Relaxed structures from a DFT study of the gas-phase protolysis Mo(N(CH3)2)4 + HCl → Mo(N(CH3)2)3Cl + HN(CH3)2

They can include metastable forms and fragments. Learned potentials proposed many of the starting structures.

The products' complex (8 C, 1 Cl, 25 H, 1 Mo and 4 N atoms, singlet), relaxed in ωB97X-D3(BJ):
39
pbc="F F F"
Mo 0.551 0.074 0.244
C -1.106 -1.687 -1.554
H -1.82 -1.517 -0.74
H -0.996 -2.778 -1.707
H -1.541 -1.271 -2.483
N 0.162 -1.051 -1.261
C 1.14 -1.321 -2.31
H 1.323 -2.408 -2.402
H 0.781 -0.957 -3.291
H 2.094 -0.829 -2.082
C 2.982 1.815 -0.315
H 2.941 2.903 -0.108
H 3.734 1.668 -1.116
H 3.332 1.298 0.587
N 1.684 1.306 -0.721
C 1.218 1.963 -1.93
H 0.237 1.564 -2.23
H 1.922 1.812 -2.773
H 1.114 3.057 -1.786
C -0.31 -2.978 1.344
H -0.921 -3.324 0.501
H 0.751 -3.053 1.07
H -0.506 -3.641 2.206
N -0.631 -1.578 1.649
C -2.024 -1.419 2.07
H -2.295 -2.123 2.878
H -2.182 -0.392 2.423
H -2.7 -1.603 1.222
C -2.149 1.442 0.42
H -2.29 2.266 -0.306
H -2.82 1.642 1.278
H -2.474 0.51 -0.06
N -0.768 1.342 0.832
C -0.252 2.567 1.426
H -0.28 3.41 0.709
H 0.791 2.43 1.749
H -0.84 2.849 2.319
Cl 2.184 -0.674 1.821
H -0.034 -1.315 2.429

The products' complex (8 C, 1 Cl, 25 H, 1 Mo and 4 N atoms, singlet), relaxed in ωB97X-D3(BJ):
39
pbc="F F F"
Mo -0.423 -0.129 0.262
C -0.31 -1.508 -2.333
H 0.747 -1.309 -2.117
H -0.533 -1.152 -3.357
H -0.461 -2.604 -2.325
N -1.18 -0.857 -1.356
C -2.568 -1.226 -1.611
H -2.835 -0.966 -2.653
H -2.724 -2.315 -1.489
H -3.241 -0.703 -0.926
C 1.526 1.156 -1.659
H 2.332 0.68 -2.253
H 1.822 2.216 -1.517
H 0.606 1.132 -2.261
N 1.326 0.467 -0.397
C 2.54 0.482 0.401
H 2.353 0.051 1.395
H 2.938 1.507 0.539
H 3.344 -0.109 -0.081
C 1.266 -2.437 0.951
H 0.914 -3.445 0.662
H 1.784 -2 0.089
H 1.997 -2.566 1.772
N 0.144 -1.601 1.373
C -0.608 -2.284 2.42
H 0.071 -2.544 3.254
H -1.412 -1.646 2.799
H -1.054 -3.225 2.048
C -1.36 2.738 -0.242
H -0.65 2.8 -1.078
H -1.653 3.76 0.052
H -2.251 2.181 -0.559
N -0.734 2.021 0.883
C 0.389 2.759 1.471
H 1.149 2.942 0.701
H 0.843 2.163 2.275
H 0.055 3.727 1.883
Cl -2.687 -0.021 1.402
H -1.46 1.863 1.582
